Relaxed structures from a DFT study of Zr(NMe2)4 adsorbed on bare TiN(100)

They can include metastable forms and reference structures, such as a clean host or a free molecule. Learned potentials proposed many of the starting structures, and made any amorphous part.

A slab (C8H24N56Ti52Zr), relaxed in r2SCAN+rVV10 with the first 52 atoms held:
141
Lattice="10.77 0 0 0 10.77 0 0 0 30" pbc="T T F"
N 0 0 5
Ti 2.071 0.414 5
N 4.142 0.828 5
Ti 6.213 1.243 5
N 8.285 1.657 5
Ti 10.356 2.071 5
N 1.657 2.485 5
Ti 3.728 2.9 5
N 5.799 3.314 5
Ti 7.87 3.728 5
N 9.941 4.142 5
Ti 1.243 4.557 5
N 3.314 4.971 5
Ti 5.385 5.385 5
N 7.456 5.799 5
Ti 9.527 6.213 5
N 0.828 6.628 5
Ti 2.9 7.042 5
N 4.971 7.456 5
Ti 7.042 7.87 5
N 9.113 8.285 5
Ti 0.414 8.699 5
N 2.485 9.113 5
Ti 4.557 9.527 5
N 6.628 9.941 5
Ti 8.699 10.356 5
Ti 0 0 7.112
N 2.071 0.414 7.112
Ti 4.142 0.828 7.112
N 6.213 1.243 7.112
Ti 8.285 1.657 7.112
N 10.356 2.071 7.112
Ti 1.657 2.485 7.112
N 3.728 2.9 7.112
Ti 5.799 3.314 7.112
N 7.87 3.728 7.112
Ti 9.941 4.142 7.112
N 1.243 4.557 7.112
Ti 3.314 4.971 7.112
N 5.385 5.385 7.112
Ti 7.456 5.799 7.112
N 9.527 6.213 7.112
Ti 0.828 6.628 7.112
N 2.9 7.042 7.112
Ti 4.971 7.456 7.112
N 7.042 7.87 7.112
Ti 9.113 8.285 7.112
N 0.414 8.699 7.112
Ti 2.485 9.113 7.112
N 4.557 9.527 7.112
Ti 6.628 9.941 7.112
N 8.699 10.356 7.112
N 10.766 0.001 9.229
Ti 2.067 0.408 9.212
N 4.149 0.83 9.229
Ti 6.235 1.27 9.246
Ti 10.322 2.068 9.211
N 1.656 2.487 9.225
Ti 3.758 2.906 9.223
N 5.799 3.316 9.239
N 9.929 4.138 9.243
Ti 1.239 4.561 9.214
N 3.32 4.973 9.228
Ti 5.416 5.371 9.246
Ti 9.505 6.203 9.214
N 0.826 6.628 9.229
Ti 2.908 7.045 9.215
N 4.978 7.452 9.239
Ti 7.046 7.842 9.231
N 9.111 8.289 9.235
Ti 0.419 8.699 9.214
N 2.489 9.112 9.232
Ti 4.557 9.533 9.219
N 6.628 9.941 9.241
Ti 8.694 10.38 9.228
N 8.278 1.663 9.258
N 7.459 5.792 9.265
Ti 7.842 3.723 9.355
Ti 4.124 0.803 11.216
Ti 1.66 2.482 11.198
Ti 9.992 4.152 11.226
Ti 3.281 4.986 11.218
Ti 0.829 6.638 11.211
Ti 4.971 7.461 11.224
Ti 9.119 8.301 11.214
Ti 2.487 9.108 11.225
Ti 6.624 9.934 11.225
Ti 0.018 10.767 11.217
N 10.373 2.071 11.315
N 3.679 2.89 11.309
Ti 5.711 3.299 11.335
N 9.55 6.225 11.324
N 2.067 0.413 11.382
N 6.199 1.219 11.374
Ti 8.32 1.623 11.384
N 1.237 4.559 11.392
N 5.363 5.4 11.369
Ti 7.493 5.837 11.396
N 2.9 7.049 11.382
N 7.047 7.884 11.381
N 0.422 8.699 11.379
N 4.555 9.524 11.386
N 8.715 10.342 11.374
N 7.858 3.72 11.508
H 5.099 1.102 13.598
N 5.272 3.211 13.643
H 3.416 4.221 13.565
N 8.574 1.709 13.658
H 3.563 1.98 13.743
N 7.787 5.752 13.654
H 10.457 0.727 13.769
H 10.54 2.49 13.813
Zr 7.378 3.58 13.791
H 4.832 5.274 13.796
H 9.683 6.717 13.829
H 9.756 4.969 13.851
H 6.819 0.567 13.961
H 5.976 6.798 13.968
C 9.946 1.634 14.143
C 4.619 1.97 14.054
C 4.405 4.311 14.059
H 8.32 10.43 14.099
C 9.142 5.828 14.185
C 7.844 0.626 14.324
H 7.424 7.73 14.299
C 6.982 6.727 14.385
H 4.64 1.828 15.143
H 4.197 4.295 15.136
H 9.978 1.576 15.238
H 9.14 5.834 15.281
H 7.821 0.758 15.415
H 6.902 6.472 15.453
N 7.387 3.541 15.909
H 9.503 3.632 15.931
H 5.348 3.415 16.413
C 8.653 3.562 16.614
C 6.327 3.457 16.886
H 8.797 2.652 17.222
H 8.725 4.417 17.307
H 6.428 2.558 17.518
H 6.328 4.321 17.572

A slab (C8H24N56Ti52Zr), relaxed in r2SCAN+rVV10 with the first 52 atoms held:
141
Lattice="10.77 0 0 0 10.77 0 0 0 30" pbc="T T F"
N 0 0 5
Ti 2.071 0.414 5
N 4.142 0.828 5
Ti 6.213 1.243 5
N 8.285 1.657 5
Ti 10.356 2.071 5
N 1.657 2.485 5
Ti 3.728 2.9 5
N 5.799 3.314 5
Ti 7.87 3.728 5
N 9.941 4.142 5
Ti 1.243 4.557 5
N 3.314 4.971 5
Ti 5.385 5.385 5
N 7.456 5.799 5
Ti 9.527 6.213 5
N 0.828 6.628 5
Ti 2.9 7.042 5
N 4.971 7.456 5
Ti 7.042 7.87 5
N 9.113 8.285 5
Ti 0.414 8.699 5
N 2.485 9.113 5
Ti 4.557 9.527 5
N 6.628 9.941 5
Ti 8.699 10.356 5
Ti 0 0 7.112
N 2.071 0.414 7.112
Ti 4.142 0.828 7.112
N 6.213 1.243 7.112
Ti 8.285 1.657 7.112
N 10.356 2.071 7.112
Ti 1.657 2.485 7.112
N 3.728 2.9 7.112
Ti 5.799 3.314 7.112
N 7.87 3.728 7.112
Ti 9.941 4.142 7.112
N 1.243 4.557 7.112
Ti 3.314 4.971 7.112
N 5.385 5.385 7.112
Ti 7.456 5.799 7.112
N 9.527 6.213 7.112
Ti 0.828 6.628 7.112
N 2.9 7.042 7.112
Ti 4.971 7.456 7.112
N 7.042 7.87 7.112
Ti 9.113 8.285 7.112
N 0.414 8.699 7.112
Ti 2.485 9.113 7.112
N 4.557 9.527 7.112
Ti 6.628 9.941 7.112
N 8.699 10.356 7.112
Ti 2.076 0.386 9.223
N 4.143 0.825 9.234
Ti 6.214 1.245 9.218
N 8.284 1.652 9.23
Ti 10.353 2.064 9.213
N 1.659 2.482 9.232
Ti 3.737 2.893 9.214
N 5.799 3.314 9.233
Ti 7.861 3.734 9.215
N 9.939 4.145 9.232
Ti 1.245 4.563 9.213
N 3.315 4.976 9.23
Ti 5.385 5.382 9.219
N 7.455 5.803 9.234
Ti 9.523 6.241 9.223
N 0.824 6.632 9.248
Ti 2.884 7.067 9.224
N 4.974 7.457 9.237
Ti 7.067 7.873 9.227
Ti 4.532 9.524 9.227
N 6.625 9.94 9.237
Ti 8.714 10.33 9.224
N 0.005 10.765 9.249
N 9.117 8.286 9.252
N 2.481 9.111 9.252
Ti 0.414 8.698 9.367
Ti 10.764 0.08 11.245
Ti 4.145 0.841 11.231
Ti 8.268 1.662 11.213
Ti 1.667 2.503 11.214
Ti 5.799 3.314 11.227
Ti 9.931 4.124 11.213
Ti 3.33 4.965 11.213
Ti 7.454 5.787 11.231
Ti 0.834 6.546 11.244
Ti 4.98 7.448 11.224
Ti 6.619 9.949 11.224
N 2.072 0.437 11.343
N 9.526 6.19 11.341
N 7.019 7.864 11.344
N 4.58 9.534 11.344
N 6.215 1.249 11.379
N 10.356 2.08 11.363
N 3.73 2.902 11.381
N 7.868 3.725 11.381
N 1.242 4.546 11.361
N 5.383 5.379 11.379
N 2.906 7.023 11.36
Ti 9.049 8.271 11.388
Ti 2.55 9.127 11.389
N 8.693 10.374 11.362
N 0.415 8.698 11.537
H 4.106 0.026 13.632
H 2.114 5.624 13.647
H 7.481 6.603 13.616
N 8.914 8.179 13.611
N 2.689 9.207 13.612
H 9.566 0.987 13.666
Zr 0.419 8.685 13.701
H 2.395 0.518 13.85
H 9.187 6.095 13.839
H 3.427 7.234 13.797
H 4.677 8.497 13.84
H 6.935 8.913 13.843
H 8.201 10.16 13.812
C 8.46 6.871 14.07
C 3.645 8.239 14.145
C 3.128 10.517 14.081
C 7.969 9.155 14.151
C 10.076 0.918 14.63
H 0.93 4.785 14.646
C 1.58 5.676 14.598
H 10.747 1.791 14.697
N 0.818 6.895 14.699
N 0.033 10.45 14.745
H 8.277 6.87 15.154
H 3.639 8.23 15.246
H 3.304 10.513 15.166
H 7.976 9.154 15.252
H 9.319 1.028 15.425
H 2.32 5.584 15.41
C 0.174 6.959 15.999
H 10.298 7.843 16.086
H 1.292 9.473 16.14
C 0.654 10.363 16.054
H 10.3 6.086 16.178
H 1.302 0.459 16.255
H 0.909 7.004 16.819
H 10.677 10.314 16.862

A slab (C8H24N56Ti52Zr), relaxed in rev-vdW-DF2 with the first 52 atoms held:
141
Lattice="10.7851 0 0 0 10.7851 0 0 0 30.042" pbc="T T F"
N 0 0 5.007
Ti 2.074 0.415 5.007
N 4.148 0.829 5.007
Ti 6.222 1.245 5.007
N 8.297 1.659 5.007
Ti 10.37 2.074 5.007
N 1.659 2.489 5.007
Ti 3.733 2.904 5.007
N 5.807 3.319 5.007
Ti 7.881 3.733 5.007
N 9.955 4.148 5.007
Ti 1.245 4.563 5.007
N 3.319 4.978 5.007
Ti 5.393 5.393 5.007
N 7.466 5.807 5.007
Ti 9.54 6.222 5.007
N 0.829 6.637 5.007
Ti 2.904 7.052 5.007
N 4.978 7.466 5.007
Ti 7.052 7.881 5.007
N 9.126 8.297 5.007
Ti 0.415 8.711 5.007
N 2.489 9.126 5.007
Ti 4.563 9.54 5.007
N 6.637 9.955 5.007
Ti 8.711 10.37 5.007
Ti 0 0 7.122
N 2.074 0.415 7.122
Ti 4.148 0.829 7.122
N 6.222 1.245 7.122
Ti 8.297 1.659 7.122
N 10.37 2.074 7.122
Ti 1.659 2.489 7.122
N 3.733 2.904 7.122
Ti 5.807 3.319 7.122
N 7.881 3.733 7.122
Ti 9.955 4.148 7.122
N 1.245 4.563 7.122
Ti 3.319 4.978 7.122
N 5.393 5.393 7.122
Ti 7.466 5.807 7.122
N 9.54 6.222 7.122
Ti 0.829 6.637 7.122
N 2.904 7.052 7.122
Ti 4.978 7.466 7.122
N 7.052 7.881 7.122
Ti 9.126 8.297 7.122
N 0.415 8.711 7.122
Ti 2.489 9.126 7.122
N 4.563 9.54 7.122
Ti 6.637 9.955 7.122
N 8.711 10.37 7.122
N 10.781 0.001 9.243
Ti 2.071 0.409 9.22
N 4.155 0.831 9.241
Ti 10.335 2.072 9.223
N 1.658 2.489 9.237
Ti 3.761 2.909 9.231
Ti 1.24 4.565 9.222
N 3.324 4.98 9.24
Ti 9.517 6.212 9.226
N 0.827 6.637 9.242
Ti 2.912 7.054 9.224
Ti 7.056 7.855 9.239
N 9.123 8.302 9.246
Ti 0.419 8.71 9.221
N 2.492 9.124 9.246
Ti 4.564 9.545 9.227
Ti 8.705 10.396 9.239
Ti 6.244 1.273 9.258
N 8.29 1.667 9.274
N 5.808 3.321 9.252
N 9.942 4.145 9.256
Ti 5.424 5.379 9.261
N 7.469 5.801 9.273
N 4.984 7.463 9.252
N 6.637 9.957 9.253
Ti 7.854 3.73 9.361
Ti 4.132 0.804 11.23
Ti 1.662 2.483 11.212
Ti 10.005 4.157 11.24
Ti 3.285 4.992 11.229
Ti 0.83 6.648 11.225
Ti 4.976 7.472 11.239
Ti 9.134 8.313 11.228
Ti 2.49 9.12 11.239
Ti 6.635 9.95 11.236
Ti 0.015 10.779 11.228
N 10.388 2.073 11.333
N 3.686 2.893 11.324
Ti 5.719 3.303 11.347
N 9.562 6.233 11.337
N 2.07 0.411 11.396
N 6.208 1.222 11.393
Ti 8.331 1.638 11.406
N 1.238 4.564 11.406
N 5.368 5.409 11.39
Ti 7.5 5.849 11.404
N 2.903 7.058 11.396
N 7.057 7.898 11.393
N 0.421 8.71 11.392
N 4.562 9.538 11.399
N 8.726 10.361 11.393
N 7.868 3.735 11.526
H 3.765 1.72 13.63
H 3.266 3.926 13.649
N 8.585 1.795 13.687
N 5.264 3.219 13.675
H 4.518 5.207 13.704
N 7.775 5.831 13.685
H 5.443 1.104 13.755
Zr 7.36 3.647 13.823
H 10.653 1.262 13.856
H 10.34 3.002 13.853
H 9.884 5.538 13.853
H 9.382 7.236 13.851
H 7.099 0.299 13.976
H 5.784 6.528 13.962
C 4.767 1.901 14.081
C 4.256 4.208 14.07
C 9.934 2.034 14.203
C 9.089 6.221 14.2
H 7.039 7.749 14.219
H 8.76 10.543 14.259
C 8.068 0.613 14.389
C 6.791 6.68 14.371
H 4.632 1.823 15.176
H 4.127 4.261 15.167
H 9.945 2.026 15.308
H 9.095 6.243 15.304
H 7.944 0.801 15.475
H 6.762 6.478 15.46
N 7.364 3.665 15.948
H 9.442 4.125 15.996
H 5.349 3.234 16.428
C 8.593 3.948 16.672
C 6.307 3.45 16.915
H 8.878 3.11 17.344
H 8.493 4.849 17.316
H 6.536 2.6 17.594
H 6.158 4.338 17.566

A slab (C8H24N56Ti52Zr), relaxed in vdW-DF2 with the first 52 atoms held:
141
Lattice="11.0371 0 0 0 11.0371 0 0 0 30.744" pbc="T T F"
N 0 0 5.124
Ti 2.122 0.424 5.124
N 4.245 0.849 5.124
Ti 6.367 1.274 5.124
N 8.491 1.698 5.124
Ti 10.613 2.122 5.124
N 1.698 2.547 5.124
Ti 3.821 2.972 5.124
N 5.943 3.396 5.124
Ti 8.065 3.821 5.124
N 10.188 4.245 5.124
Ti 1.274 4.67 5.124
N 3.396 5.094 5.124
Ti 5.519 5.519 5.124
N 7.641 5.943 5.124
Ti 9.763 6.367 5.124
N 0.849 6.792 5.124
Ti 2.972 7.217 5.124
N 5.094 7.641 5.124
Ti 7.217 8.065 5.124
N 9.339 8.491 5.124
Ti 0.424 8.915 5.124
N 2.547 9.339 5.124
Ti 4.67 9.763 5.124
N 6.792 10.188 5.124
Ti 8.915 10.613 5.124
Ti 0 0 7.288
N 2.122 0.424 7.288
Ti 4.245 0.849 7.288
N 6.367 1.274 7.288
Ti 8.491 1.698 7.288
N 10.613 2.122 7.288
Ti 1.698 2.547 7.288
N 3.821 2.972 7.288
Ti 5.943 3.396 7.288
N 8.065 3.821 7.288
Ti 10.188 4.245 7.288
N 1.274 4.67 7.288
Ti 3.396 5.094 7.288
N 5.519 5.519 7.288
Ti 7.641 5.943 7.288
N 9.763 6.367 7.288
Ti 0.849 6.792 7.288
N 2.972 7.217 7.288
Ti 5.094 7.641 7.288
N 7.217 8.065 7.288
Ti 9.339 8.491 7.288
N 0.424 8.915 7.288
Ti 2.547 9.339 7.288
N 4.67 9.763 7.288
Ti 6.792 10.188 7.288
N 8.915 10.613 7.288
Ti 2.117 0.417 9.429
Ti 10.563 2.12 9.445
Ti 1.267 4.672 9.433
Ti 9.728 6.35 9.448
Ti 2.983 7.22 9.434
Ti 0.428 8.913 9.431
Ti 4.671 9.768 9.438
N 11.033 0.001 9.466
N 4.253 0.849 9.465
Ti 6.401 1.314 9.488
N 8.483 1.709 9.504
N 1.698 2.547 9.461
Ti 3.859 2.979 9.455
N 5.945 3.398 9.486
N 10.173 4.24 9.485
N 3.402 5.097 9.464
Ti 5.564 5.498 9.492
N 7.644 5.933 9.505
N 0.845 6.792 9.465
N 5.102 7.635 9.478
Ti 7.222 8.029 9.461
N 9.336 8.495 9.471
N 2.551 9.337 9.468
N 6.793 10.19 9.48
Ti 8.906 10.645 9.459
Ti 8.031 3.816 9.627
Ti 4.223 0.808 11.488
Ti 1.709 2.538 11.473
Ti 10.259 4.254 11.51
Ti 3.347 5.118 11.489
Ti 0.843 6.81 11.488
Ti 5.089 7.642 11.505
Ti 9.35 8.521 11.492
Ti 2.549 9.328 11.504
Ti 6.783 10.178 11.501
Ti 0.028 11.027 11.492
N 2.121 0.418 11.646
N 10.636 2.121 11.593
N 3.768 2.959 11.591
Ti 5.836 3.378 11.642
N 9.79 6.381 11.6
N 2.968 7.222 11.647
N 0.432 8.915 11.643
N 6.348 1.244 11.653
Ti 8.543 1.662 11.704
N 1.269 4.672 11.658
N 5.485 5.536 11.652
Ti 7.694 6 11.705
N 7.222 8.083 11.654
N 4.667 9.758 11.651
N 8.932 10.601 11.653
N 8.053 3.82 11.837
N 8.794 1.821 14.047
N 7.967 5.953 14.047
H 5.567 1.167 14.147
H 3.913 1.799 14.076
N 5.431 3.295 14.058
H 3.443 4.06 14.085
H 4.708 5.3 14.134
H 10.849 1.21 14.217
H 10.608 2.953 14.211
Zr 7.559 3.722 14.195
H 10.081 5.64 14.219
H 9.605 7.334 14.226
H 5.984 6.691 14.35
H 7.27 0.355 14.359
C 4.918 1.966 14.492
C 4.435 4.312 14.491
C 10.176 2.01 14.562
C 9.307 6.331 14.568
H 7.25 7.883 14.608
H 8.908 10.804 14.615
C 8.245 0.632 14.758
C 6.986 6.827 14.752
H 4.828 1.898 15.583
H 4.334 4.349 15.583
H 10.192 2.005 15.658
H 9.315 6.342 15.664
H 8.142 0.815 15.837
H 6.961 6.62 15.832
N 7.628 3.738 16.35
H 9.72 4.167 16.372
H 5.613 3.329 16.879
C 8.892 3.997 17.063
C 6.573 3.526 17.349
H 9.173 3.15 17.711
H 8.817 4.885 17.711
H 6.805 2.673 18.008
H 6.451 4.407 18.002
